Relaxed structures from a DFT study of an O vacancy near the interface of HfO2/SiO2 on Si(001)

They can include metastable forms and reference structures, such as a clean host or a free molecule. Learned potentials proposed many of the starting structures, and made any amorphous part.

A periodic cell (H4Hf33O129Si122), relaxed in r2SCAN:
288
Lattice="10.8885 0 0 0 10.8885 0 1.0762 -0.3654 37.9438" pbc="T T T"
O 8.314 8.113 0.17
Si 9.453 9.273 0.243
Si 3.774 3.627 0.311
Si 1.835 1.974 0.393
Si 1.993 7.03 0.379
Si 4.109 9.389 0.408
Si 7.204 6.965 0.474
Si 7.48 1.805 0.563
Si 9.197 3.564 0.603
Si 0.234 8.156 1.532
Si 2.871 0.128 1.572
Si 5.592 2.754 1.637
Si 8.474 0.024 1.701
Si 2.979 5.396 1.713
Si 5.634 8.183 1.729
Si 0.173 2.787 1.827
Si 8.309 5.38 1.782
Si 1.539 9.576 2.944
Si 4.278 1.365 3.023
Si 9.775 6.801 2.991
Si 7.031 9.568 3.038
Si 9.813 1.304 3.144
Si 6.891 4.102 3.115
Si 1.53 4.178 3.127
Si 4.327 6.774 3.088
Si 2.908 8.197 4.335
Si 5.638 0.009 4.401
Si 2.919 2.742 4.396
Si 8.348 2.711 4.388
Si 8.398 8.168 4.364
Si 0.187 5.515 4.468
Si 5.637 5.467 4.518
Si 0.259 10.844 4.471
Si 1.596 1.37 5.791
Si 6.997 1.37 5.765
Si 4.251 4.087 5.803
Si 9.708 4.091 5.766
Si 7.048 6.835 5.794
Si 1.569 6.872 5.771
Si 4.275 9.526 5.754
Si 9.738 9.505 5.78
Si 8.366 0.002 7.105
Si 5.643 2.732 7.128
Si 11.088 2.731 7.125
Si 2.906 5.485 7.125
Si 5.654 8.185 7.134
Si 2.946 0.012 7.153
Si 8.378 5.449 7.161
Si 0.204 8.172 7.159
Si 4.315 1.378 8.511
Si 9.712 1.364 8.478
Si 1.553 4.123 8.479
Si 6.992 4.084 8.501
Si 4.289 6.81 8.495
Si 9.74 6.81 8.527
Si 1.566 9.534 8.504
Si 7.024 9.55 8.493
Si 11.053 -0.016 9.834
Si 2.951 2.787 9.823
Si 5.691 0.026 9.864
Si 8.342 2.709 9.854
Si 5.641 5.446 9.866
Si 11.092 5.447 9.88
Si 2.946 8.182 9.86
Si 8.363 8.18 9.871
Si 1.561 1.386 11.073
Si 9.68 4.087 11.196
Si 1.579 6.822 11.22
Si 6.986 6.819 11.223
Si 4.351 9.539 11.199
Si 7.021 1.359 11.288
Si 4.309 4.104 11.272
Si 9.7 9.538 11.268
Si 2.964 0.09 12.405
Si 11.058 2.659 12.435
Si 2.958 5.514 12.608
Si 8.335 5.463 12.579
Si 5.676 8.184 12.635
Si 11.104 8.175 12.583
Si 8.324 -0.038 12.7
Si 5.67 2.729 12.66
Si 1.524 4.042 13.718
Si 1.664 9.61 13.751
Si 4.275 1.312 13.939
Si 9.782 1.326 13.93
Si 9.729 6.817 13.94
Si 7.007 4.121 14.033
Si 4.248 6.919 14.05
Si 6.997 9.484 14.163
Si 2.618 2.518 15.074
Si 10.933 5.184 15.082
Si 0.553 0.186 15.172
Si 8.724 2.968 15.193
Si 3.272 8.773 15.228
Si 5.088 10.4 15.25
Si 5.843 5.766 15.317
Si 8.235 7.847 15.468
O 1.563 1.392 15.622
O 9.839 4.084 15.687
O 7.054 6.764 15.774
H 0.836 5.81 16.164
O 3.05 3.338 16.41
O 8.172 2.188 16.521
O 11.191 10.247 16.572
H 5.36 -0.056 16.651
O 5.101 5.412 16.725
O 2.482 8.65 16.694
O 8.903 8.102 16.957
Si 1.277 9.362 17.544
O 6.467 3.556 17.892
Si 7.851 2.723 18.015
Si 2.584 3.387 17.959
O 10.021 5.917 17.99
O 1.059 3.981 18.081
Si 5.304 4.654 18.128
Si 9.779 7.508 18.198
O 11.218 8.247 18.235
O 9.216 3.476 18.51
O 2.675 1.901 18.566
O 3.818 4.216 18.643
Si 10.493 4.501 18.648
O 1.958 10.263 18.702
O 7.437 1.511 18.976
O 5.94 5.58 19.297
Si 2.065 0.768 19.526
O 8.997 7.745 19.631
O 0.565 1.292 19.893
O 6.664 10.079 19.987
O 10.72 4.756 20.219
Si 7.53 0.554 20.259
O 9.127 0.267 20.436
Si 6.383 5.196 20.81
O 2.931 0.593 20.875
Si 10.388 1.044 21.056
O 7.828 4.54 21.083
Si 9.194 7.999 21.225
Hf 5.996 8.809 21.317
O 5.282 4.163 21.442
O 6.38 6.67 21.512
O 10.365 8.962 21.584
O 7.079 1.217 21.653
O 3.251 5.766 21.666
Hf 9.716 4.475 21.829
O 10.028 2.428 21.901
O 4.144 8.241 21.883
O 9.32 6.59 22.081
O 7.856 8.58 22.057
O 2.848 3.152 22.171
Si 3.886 4.374 22.196
O 1.546 7.704 22.153
O 11.04 0.289 22.337
Si 3.01 7.193 22.372
O 5.387 10.288 22.579
Hf 3.147 1.043 22.788
O 11.29 4.822 23.146
Hf 0.689 9.242 23.124
Hf 7.58 6.645 23.334
O 2.581 9.965 23.289
Hf 6.576 0.858 23.539
O 4.901 1.968 23.585
O 1.588 1.82 23.735
O 6.468 5.017 23.822
O 3.837 4.609 23.853
Hf 10.432 1.548 23.958
O 8.406 1.992 24.009
O 8.857 4.873 23.952
O 3.343 7.216 24.047
O 5.877 7.625 24.04
Hf 4.435 9.203 24.128
Hf 1.843 3.836 24.174
Hf 10.427 6.041 24.733
O 11.458 7.837 24.66
O 10.632 10.61 24.733
O 8.727 7.46 24.789
O 6.22 10.154 24.892
Hf 7.501 3.616 25.014
Hf 5.038 5.932 24.986
O 3.717 0.343 25.058
O 10.997 3.08 25.259
O 6.578 1.679 25.548
O 1.377 5.488 25.466
Hf 4.539 2.207 25.721
O 2.714 3.018 25.9
O 5.585 4.019 25.933
Hf 2.154 7.324 26.008
O 3.714 8.779 26.03
O 6.696 6.279 26.326
O 3.756 6.03 26.508
O 8.602 9.775 26.523
O 9.786 6.001 26.608
Hf 6.819 -0.238 26.756
O 1.454 0.782 26.849
Hf 8.296 7.592 26.785
Hf 10.521 10.426 26.788
O 7.993 3.764 26.907
O 1.279 9.127 26.867
Hf 3.019 10.481 26.905
O 9.922 1.458 27.034
Hf 0.937 2.721 27.157
O 4.686 0.899 27.354
O 6.49 8.826 27.558
Hf 6.507 4.922 27.895
O 9.972 7.951 28.018
O 1.942 6.91 28.068
O 7.263 1.137 28.193
O 10.388 3.918 28.201
O 2.238 3.799 28.318
Hf 8.873 2.501 28.376
O 4.901 3.676 28.46
Hf 3.377 5.479 28.492
O 8.022 6.177 28.549
Hf 9.954 5.86 28.749
O 5.22 6.398 28.848
O 2.773 9.726 28.865
O 10.62 10.339 28.872
Hf 0.835 8.518 28.974
Hf 5.593 1.881 29.204
O 0.927 1.874 29.348
O 7.297 3.473 29.404
Hf 5.757 8.34 29.388
O 5.401 10.495 29.665
O 3.722 1.514 29.902
O 11.068 6.944 30.11
Hf 2.355 2.981 30.2
O 9.279 1.886 30.271
O 2.896 5.124 30.379
O 7.374 8.212 30.364
Hf 3.595 10.37 30.526
Hf 10.9 0.496 30.581
O 9.538 4.67 30.735
O 4.399 8.48 30.892
O 0.932 9.368 30.88
O 5.853 2.496 31.237
Hf 7.929 3.245 31.393
O 1.935 0.864 31.617
O 1.056 3.694 31.657
Si 7.708 8.406 31.933
Si 10.576 4.511 31.953
O 3.51 3.394 32.065
O 7.068 4.931 32.064
Hf 11.163 7.875 32.133
O 9.17 7.845 32.191
O 9.882 0.085 32.265
O 2.393 7.219 32.26
O 7.459 9.952 32.312
Si 4.831 2.601 32.508
Hf 2.515 5.192 32.461
O 7.814 1.705 32.626
O 11.233 5.822 32.618
O 3.205 9.842 32.705
O 6.5 7.59 32.752
Si 8.412 0.243 32.915
O 4.247 1.124 32.888
O 4.72 5.947 32.942
Si 2.734 0.476 33.005
Hf 4.054 7.959 32.959
O 9.754 3.598 33.054
Si 6.371 5.937 33.084
O 5.462 3.317 33.837
O 11.188 8.727 33.922
O 1.909 0.759 34.335
O 2.429 5.209 34.422
O 8.284 0.06 34.54
O 7.179 5.83 34.498
Si 9.974 3.443 34.715
O 3.413 7.626 34.817
O 11.5 2.882 35.053
O 3.484 2.537 35.236
O 8.78 2.515 35.245
O 9.249 7.469 35.228
Si 5.106 2.762 35.344
O 9.635 4.918 35.268
Si 1.959 1.976 35.423
Si 2.434 6.465 35.44
Si 10.744 8.146 35.353
Si 7.818 1.235 35.545
O 6.202 1.548 35.485
Si 8.48 6.061 35.461
O 11.815 6.993 35.726
O 10.791 9.234 36.59
O 5.287 3.666 36.682
O 1.99 1.408 36.935
O 2.864 5.896 36.902
O 7.857 5.989 36.958
O 8.152 0.787 37.051
H 5.821 9.547 37.112
H 10.708 3.623 37.2
O 4.087 7.882 37.927

A periodic cell (H4Hf33O129Si122, charge +1, net moment 1 μB), relaxed in r2SCAN:
288
Lattice="10.8885 0 0 0 10.8885 0 1.0762 -0.3654 37.9438" pbc="T T T"
O 8.323 8.127 0.191
Si 9.464 9.283 0.229
Si 3.786 3.638 0.297
Si 1.842 1.984 0.38
Si 2.006 7.038 0.363
Si 4.122 9.403 0.398
Si 7.493 1.814 0.548
Si 7.215 6.972 0.462
Si 9.212 3.578 0.592
Si 0.246 8.165 1.529
Si 2.881 0.14 1.567
Si 5.604 2.764 1.632
Si 8.486 0.035 1.697
Si 2.991 5.404 1.709
Si 5.646 8.194 1.724
Si 0.184 2.797 1.822
Si 8.322 5.388 1.778
Si 1.549 9.586 2.933
Si 4.29 1.375 3.013
Si 9.786 6.811 2.98
Si 7.043 9.577 3.028
Si 9.823 1.315 3.136
Si 6.901 4.112 3.106
Si 1.542 4.188 3.118
Si 4.336 6.785 3.077
Si 2.917 8.209 4.334
Si 5.649 0.02 4.397
Si 8.357 2.722 4.389
Si 2.93 2.75 4.395
Si 8.408 8.177 4.362
Si 0.269 -0.035 4.468
Si 0.196 5.523 4.465
Si 5.644 5.475 4.513
Si 4.287 9.538 5.746
Si 1.604 1.379 5.785
Si 7.006 1.378 5.758
Si 4.261 4.097 5.797
Si 9.718 4.102 5.761
Si 7.056 6.843 5.785
Si 1.578 6.88 5.763
Si 9.748 9.514 5.773
Si 8.376 0.011 7.106
Si 0.208 2.74 7.127
Si 5.653 2.741 7.13
Si 2.915 5.494 7.126
Si 5.663 8.194 7.133
Si 2.955 0.02 7.153
Si 8.386 5.458 7.161
Si 0.214 8.181 7.16
Si 4.323 1.387 8.507
Si 9.721 1.373 8.475
Si 1.563 4.131 8.476
Si 7.001 4.093 8.498
Si 4.299 6.819 8.491
Si 9.748 6.82 8.522
Si 1.576 9.543 8.499
Si 7.032 9.557 8.489
Si 11.062 -0.007 9.838
Si 2.96 2.796 9.828
Si 5.699 0.035 9.867
Si 8.351 2.717 9.861
Si 5.651 5.456 9.871
Si 11.101 5.457 9.883
Si 2.955 8.192 9.864
Si 8.372 8.188 9.876
Si 1.571 1.393 11.072
Si 9.69 4.098 11.194
Si 1.588 6.831 11.217
Si 6.995 6.828 11.224
Si 4.362 9.545 11.197
Si 7.029 1.367 11.289
Si 4.319 4.112 11.273
Si 9.708 9.547 11.266
Si 2.974 0.099 12.415
Si 11.07 2.668 12.444
Si 2.967 5.525 12.613
Si 8.345 5.471 12.591
Si 5.687 8.193 12.644
Si 11.113 8.183 12.588
Si 8.332 -0.031 12.706
Si 5.68 2.738 12.669
Si 1.533 4.055 13.719
Si 1.674 9.615 13.75
Si 4.286 1.322 13.945
Si 9.793 1.332 13.928
Si 9.74 6.825 13.942
Si 7.017 4.128 14.037
Si 4.255 6.931 14.052
Si 7.006 9.493 14.168
Si 2.626 2.533 15.085
Si 10.947 5.194 15.095
Si 0.562 0.19 15.182
Si 8.734 2.971 15.208
Si 3.28 8.784 15.24
Si 5.85 5.775 15.331
Si 5.101 10.415 15.262
Si 8.25 7.856 15.482
O 1.569 1.401 15.61
O 9.851 4.09 15.676
O 7.065 6.774 15.761
H 0.853 5.821 16.172
O 3.053 3.352 16.414
O 8.184 2.187 16.524
O 11.203 10.247 16.57
H 5.382 -0.041 16.66
O 5.104 5.429 16.731
O 2.488 8.655 16.695
O 8.917 8.11 16.96
Si 1.286 9.367 17.558
O 6.475 3.566 17.86
Si 7.855 2.729 18.022
Si 2.588 3.396 17.97
O 10.031 5.922 17.979
O 1.064 3.99 18.076
Si 5.315 4.66 18.135
Si 9.788 7.509 18.211
O 11.227 8.249 18.234
O 9.222 3.486 18.497
O 2.681 1.905 18.558
O 3.828 4.223 18.643
Si 10.499 4.509 18.657
O 1.973 10.274 18.699
O 7.429 1.523 18.978
O 5.96 5.58 19.295
Si 2.077 0.777 19.535
O 9.002 7.747 19.631
O 0.576 1.297 19.89
O 6.672 10.084 19.982
O 10.726 4.768 20.22
Si 7.536 0.558 20.261
O 9.137 0.28 20.417
Si 6.398 5.202 20.816
O 2.947 0.6 20.875
Si 10.394 1.051 21.054
O 7.841 4.54 21.075
Si 9.203 8.007 21.229
Hf 6.005 8.819 21.323
O 5.293 4.169 21.437
O 6.396 6.678 21.509
O 10.381 8.967 21.568
O 7.091 1.219 21.654
O 3.262 5.77 21.662
Hf 9.723 4.48 21.839
O 10.036 2.436 21.894
O 4.153 8.244 21.871
O 9.328 6.597 22.079
O 1.556 7.708 22.146
O 7.868 8.592 22.058
O 2.861 3.155 22.168
Si 3.897 4.379 22.195
O 11.04 0.293 22.334
Si 3.021 7.198 22.367
O 5.392 10.298 22.579
Hf 3.161 1.048 22.795
O 11.301 4.829 23.144
Hf 0.699 9.246 23.119
Hf 7.59 6.657 23.338
O 2.589 9.969 23.284
Hf 6.587 0.864 23.543
O 4.913 1.977 23.587
O 1.596 1.825 23.73
O 6.479 5.026 23.818
O 3.848 4.616 23.852
O 8.869 4.879 23.947
Hf 10.441 1.552 23.959
O 8.416 1.999 24.006
O 3.354 7.224 24.042
O 5.886 7.635 24.035
Hf 4.442 9.21 24.128
Hf 1.853 3.841 24.173
Hf 10.439 6.046 24.734
O 11.47 7.841 24.655
O 10.643 10.614 24.731
O 8.74 7.468 24.789
O 6.227 10.16 24.892
Hf 7.511 3.622 25.012
Hf 5.048 5.94 24.983
O 3.723 0.351 25.052
O 11.006 3.087 25.256
O 6.59 1.685 25.549
O 1.388 5.493 25.465
Hf 4.55 2.216 25.723
O 2.723 3.023 25.897
O 5.595 4.027 25.93
Hf 2.163 7.33 26.005
O 3.723 8.786 26.028
O 6.707 6.285 26.322
O 3.767 6.038 26.506
O 8.611 9.781 26.52
O 9.796 6.004 26.608
Hf 6.828 -0.234 26.756
O 1.462 0.788 26.848
Hf 8.305 7.599 26.784
Hf 10.529 10.432 26.785
O 8.002 3.769 26.906
O 1.288 9.132 26.863
Hf 3.027 10.488 26.9
O 9.931 1.464 27.029
Hf 0.945 2.728 27.153
O 4.694 0.904 27.352
O 6.503 8.827 27.556
Hf 6.516 4.928 27.892
O 9.982 7.955 28.017
O 1.947 6.913 28.065
O 7.272 1.14 28.193
O 10.396 3.922 28.201
O 2.248 3.803 28.317
Hf 8.881 2.505 28.372
O 4.91 3.678 28.456
Hf 3.385 5.485 28.487
O 8.031 6.181 28.548
Hf 9.964 5.865 28.745
O 5.229 6.401 28.846
O 2.782 9.728 28.859
O 10.629 10.344 28.87
Hf 0.845 8.524 28.968
Hf 5.601 1.885 29.2
O 0.936 1.878 29.35
O 7.304 3.477 29.402
Hf 5.769 8.342 29.385
O 5.407 10.493 29.659
O 3.732 1.515 29.905
O 11.075 6.952 30.112
Hf 2.366 2.984 30.196
O 9.285 1.889 30.27
O 2.906 5.131 30.377
O 7.386 8.218 30.364
Hf 3.601 10.371 30.518
Hf 10.909 0.501 30.577
O 9.547 4.673 30.737
O 4.409 8.482 30.892
O 0.949 9.374 30.877
O 5.866 2.495 31.238
Hf 7.939 3.248 31.386
O 1.947 0.87 31.62
O 1.069 3.699 31.657
Si 7.718 8.414 31.931
Si 10.588 4.516 31.951
O 3.523 3.401 32.064
O 7.08 4.933 32.066
Hf 11.173 7.879 32.12
O 9.18 7.856 32.198
O 9.893 0.089 32.266
O 2.403 7.226 32.261
O 7.466 9.961 32.313
Si 4.843 2.607 32.505
Hf 2.525 5.199 32.451
O 7.828 1.716 32.636
O 11.243 5.828 32.617
O 3.221 9.848 32.707
O 6.511 7.596 32.752
Si 8.424 0.25 32.911
O 4.258 1.136 32.903
O 4.731 5.952 32.943
Hf 4.068 7.966 32.949
Si 2.747 0.481 33.003
O 9.771 3.603 33.059
Si 6.381 5.944 33.079
O 5.473 3.325 33.837
O 11.209 8.727 33.919
O 1.924 0.764 34.338
O 2.435 5.212 34.421
O 8.297 0.064 34.541
O 7.191 5.836 34.498
Si 9.988 3.449 34.712
O 3.428 7.633 34.819
O 11.511 2.889 35.065
O 9.265 7.475 35.238
O 3.497 2.545 35.256
O 8.797 2.522 35.258
Si 5.118 2.769 35.337
O 9.649 4.922 35.275
Si 10.762 8.148 35.343
Si 1.97 1.982 35.417
Si 2.448 6.471 35.428
Si 7.831 1.243 35.536
O 6.216 1.558 35.495
Si 8.493 6.066 35.45
O 11.834 7.004 35.745
O 10.801 9.242 36.586
O 5.304 3.676 36.681
O 1.996 1.412 36.937
O 2.883 5.899 36.896
O 8.161 0.79 37.049
O 7.87 5.995 36.956
H 5.831 9.562 37.102
H 10.737 3.647 37.198
O 4.098 7.895 37.937

A periodic cell (H4Hf33O129Si122, charge -1, net moment 1 μB), relaxed in r2SCAN:
288
Lattice="10.8885 0 0 0 10.8885 0 1.0762 -0.3654 37.9438" pbc="T T T"
O 8.416 8.167 0.174
Si 4.078 3.826 0.341
Si 9.578 9.381 0.272
Si 0.709 0.814 0.372
Si 2.02 7.055 0.386
Si 4.109 9.412 0.435
Si 7.29 7.043 0.487
Si 7.533 1.794 0.582
Si 9.221 3.551 0.62
Si 2.802 0.154 1.508
Si 0.272 8.178 1.558
Si 8.485 0.007 1.74
Si 5.702 2.773 1.677
Si 3.023 5.42 1.704
Si 5.661 8.204 1.732
Si 0.141 2.616 1.783
Si 8.352 5.396 1.773
Si 4.271 1.361 2.95
Si 1.552 4.074 3.004
Si 9.824 6.793 2.989
Si 1.586 9.579 2.969
Si 4.348 6.8 3.099
Si 7.03 9.573 3.065
Si 9.748 1.32 3.225
Si 6.962 4.126 3.153
Si 5.623 0.027 4.386
Si 2.941 2.724 4.356
Si 0.235 5.443 4.4
Si 2.925 8.199 4.367
Si 8.421 8.158 4.36
Si 8.339 2.719 4.474
Si 5.651 5.473 4.516
Si 0.261 10.841 4.471
Si 1.578 6.826 5.746
Si 1.612 1.367 5.777
Si 6.97 1.359 5.791
Si 4.258 4.076 5.783
Si 9.749 4.093 5.781
Si 7.068 6.836 5.796
Si 4.291 9.539 5.766
Si 9.752 9.495 5.783
Si 8.373 -0.007 7.105
Si 0.228 2.723 7.131
Si 5.63 2.727 7.14
Si 2.92 5.469 7.119
Si 0.216 8.142 7.142
Si 5.673 8.189 7.134
Si 2.951 0.013 7.157
Si 8.4 5.449 7.16
Si 4.311 1.377 8.526
Si 9.725 1.356 8.471
Si 1.573 4.115 8.487
Si 7.004 4.078 8.494
Si 4.302 6.804 8.485
Si 9.751 6.808 8.533
Si 1.573 9.516 8.49
Si 7.038 9.546 8.502
Si 11.062 -0.03 9.825
Si 8.353 2.702 9.848
Si 2.957 2.783 9.842
Si 5.699 0.023 9.866
Si 5.654 5.442 9.86
Si 11.104 5.44 9.882
Si 2.957 8.174 9.853
Si 8.376 8.177 9.879
Si 1.565 1.374 11.075
Si 9.689 4.08 11.194
Si 1.59 6.817 11.22
Si 6.995 6.813 11.223
Si 4.358 9.533 11.197
Si 7.032 1.356 11.288
Si 4.323 4.102 11.276
Si 9.712 9.534 11.271
Si 2.971 0.082 12.408
Si 11.064 2.65 12.436
Si 2.969 5.511 12.61
Si 8.345 5.458 12.578
Si 5.684 8.18 12.634
Si 11.115 8.171 12.585
Si 8.334 -0.041 12.702
Si 5.683 2.725 12.663
Si 1.532 4.035 13.717
Si 1.673 9.605 13.758
Si 4.284 1.309 13.94
Si 9.789 1.323 13.937
Si 9.737 6.811 13.941
Si 7.018 4.118 14.036
Si 4.257 6.917 14.053
Si 7.004 9.48 14.162
Si 2.626 2.513 15.073
Si 10.942 5.177 15.081
Si 0.562 0.184 15.174
Si 8.733 2.967 15.197
Si 3.283 8.77 15.233
Si 5.854 5.765 15.316
Si 5.097 10.397 15.252
Si 8.242 7.844 15.465
O 1.573 1.387 15.632
O 9.85 4.08 15.701
O 7.063 6.761 15.788
H 0.844 5.802 16.166
O 3.055 3.333 16.415
O 8.178 2.191 16.53
O 11.2 10.248 16.581
H 5.37 -0.06 16.655
O 5.107 5.41 16.726
O 2.493 8.65 16.706
O 8.912 8.104 16.958
Si 1.285 9.362 17.547
O 6.471 3.557 17.908
Si 7.856 2.724 18.019
Si 2.588 3.386 17.96
O 10.025 5.919 17.999
O 1.064 3.979 18.091
Si 5.306 4.656 18.129
Si 9.785 7.511 18.197
O 11.225 8.248 18.242
O 9.219 3.477 18.522
O 2.679 1.903 18.578
O 3.821 4.217 18.647
Si 10.497 4.502 18.652
O 1.962 10.262 18.713
O 7.442 1.512 18.982
O 5.937 5.585 19.3
Si 2.066 0.768 19.533
O 9 7.75 19.632
O 0.564 1.292 19.898
O 6.662 10.082 19.993
O 10.722 4.759 20.225
Si 7.529 0.556 20.265
O 9.125 0.269 20.448
Si 6.38 5.2 20.812
O 2.929 0.596 20.885
Si 10.387 1.047 21.061
O 7.824 4.544 21.087
Si 9.193 8.003 21.225
Hf 5.992 8.812 21.323
O 5.277 4.168 21.444
O 6.377 6.674 21.514
O 10.362 8.966 21.59
O 7.074 1.22 21.658
O 3.245 5.771 21.666
Hf 9.714 4.479 21.831
O 10.026 2.431 21.905
O 4.137 8.244 21.876
O 9.317 6.594 22.081
O 7.854 8.583 22.057
O 2.843 3.155 22.175
Si 3.881 4.379 22.198
O 1.541 7.707 22.156
O 11.04 0.294 22.342
Si 3.006 7.199 22.372
O 5.384 10.291 22.584
Hf 3.143 1.047 22.797
O 11.286 4.827 23.15
Hf 0.685 9.246 23.13
Hf 7.579 6.652 23.336
O 2.577 9.966 23.293
Hf 6.572 0.863 23.545
O 4.898 1.974 23.589
O 1.583 1.825 23.739
O 6.464 5.025 23.818
O 3.831 4.617 23.854
Hf 10.428 1.552 23.965
O 8.402 1.997 24.01
O 8.854 4.88 23.954
O 3.342 7.223 24.047
O 5.874 7.634 24.037
Hf 4.43 9.21 24.133
Hf 1.838 3.84 24.181
Hf 10.422 6.046 24.739
O 11.456 7.84 24.664
O 10.623 10.611 24.734
O 8.724 7.469 24.789
O 6.212 10.161 24.899
Hf 7.496 3.622 25.014
Hf 5.034 5.939 24.985
O 3.71 0.35 25.056
O 10.992 3.086 25.261
O 1.374 5.493 25.471
O 6.576 1.686 25.551
Hf 4.536 2.211 25.729
O 2.711 3.021 25.902
O 5.581 4.025 25.924
Hf 2.152 7.328 26.016
O 3.71 8.786 26.034
O 6.692 6.285 26.319
O 3.755 6.034 26.508
O 8.591 9.785 26.525
O 9.781 6.008 26.61
Hf 6.805 -0.231 26.768
O 1.445 0.785 26.838
Hf 8.289 7.601 26.787
Hf 10.511 10.432 26.793
O 7.988 3.773 26.905
O 1.273 9.131 26.868
Hf 3.008 10.485 26.909
O 9.912 1.465 27.033
Hf 0.93 2.725 27.167
O 4.688 0.894 27.349
O 6.485 8.825 27.556
Hf 6.503 4.929 27.892
O 9.962 7.959 28.019
O 1.95 6.922 28.073
O 7.26 1.15 28.193
O 10.381 3.929 28.196
O 2.233 3.804 28.317
Hf 8.87 2.51 28.385
O 4.9 3.678 28.44
Hf 3.373 5.481 28.502
O 8.009 6.193 28.544
Hf 9.942 5.864 28.758
O 5.219 6.397 28.848
O 2.76 9.742 28.868
O 10.608 10.346 28.868
Hf 0.822 8.521 28.98
Hf 5.595 1.899 29.212
O 0.911 1.88 29.325
O 7.29 3.486 29.406
Hf 5.758 8.338 29.392
O 5.412 10.503 29.657
O 3.721 1.527 29.879
O 11.069 6.936 30.1
Hf 2.339 2.977 30.202
O 9.274 1.899 30.271
O 2.904 5.109 30.383
O 7.372 8.217 30.368
Hf 3.609 10.381 30.518
Hf 10.888 0.5 30.581
O 9.52 4.691 30.719
O 4.393 8.485 30.878
O 0.89 9.368 30.88
O 5.829 2.531 31.239
Hf 7.915 3.259 31.411
O 1.934 0.866 31.561
O 1.025 3.693 31.639
Si 10.553 4.518 31.944
Si 7.702 8.405 31.941
O 3.47 3.376 32.079
O 7.054 4.933 32.095
O 2.382 7.213 32.245
O 9.162 7.833 32.184
Hf 11.155 7.877 32.151
O 9.869 0.107 32.265
O 7.46 9.951 32.317
Si 4.806 2.601 32.517
Hf 2.492 5.187 32.475
O 7.782 1.701 32.606
O 11.222 5.818 32.615
O 3.174 9.84 32.673
O 4.242 1.102 32.839
O 6.486 7.596 32.75
Si 8.399 0.252 32.926
O 4.707 5.953 32.945
Si 2.718 0.482 32.965
O 9.706 3.614 33.031
Hf 4.034 7.959 32.962
Si 6.356 5.948 33.11
O 5.393 3.294 33.866
O 11.179 8.738 33.916
O 1.872 0.812 34.249
O 2.432 5.219 34.425
O 8.267 0.078 34.545
O 7.153 5.858 34.525
Si 9.944 3.461 34.708
O 3.389 7.638 34.804
O 11.477 2.921 34.994
O 8.745 2.531 35.223
O 9.608 4.939 35.246
O 9.236 7.495 35.198
Si 1.888 1.953 35.424
O 3.453 2.478 35.369
Si 5.074 2.746 35.394
Si 10.73 8.168 35.362
O 6.181 1.537 35.505
Si 8.47 6.094 35.475
Si 2.417 6.475 35.451
Si 7.802 1.245 35.568
O 11.793 6.992 35.696
O 5.377 3.741 36.639
O 10.801 9.262 36.566
O 1.698 1.261 36.831
O 2.85 5.922 36.907
O 7.892 6.048 36.982
O 8.161 0.805 37.062
H 10.722 3.589 37.202
H 5.855 9.57 37.152
O 4.135 7.874 37.898
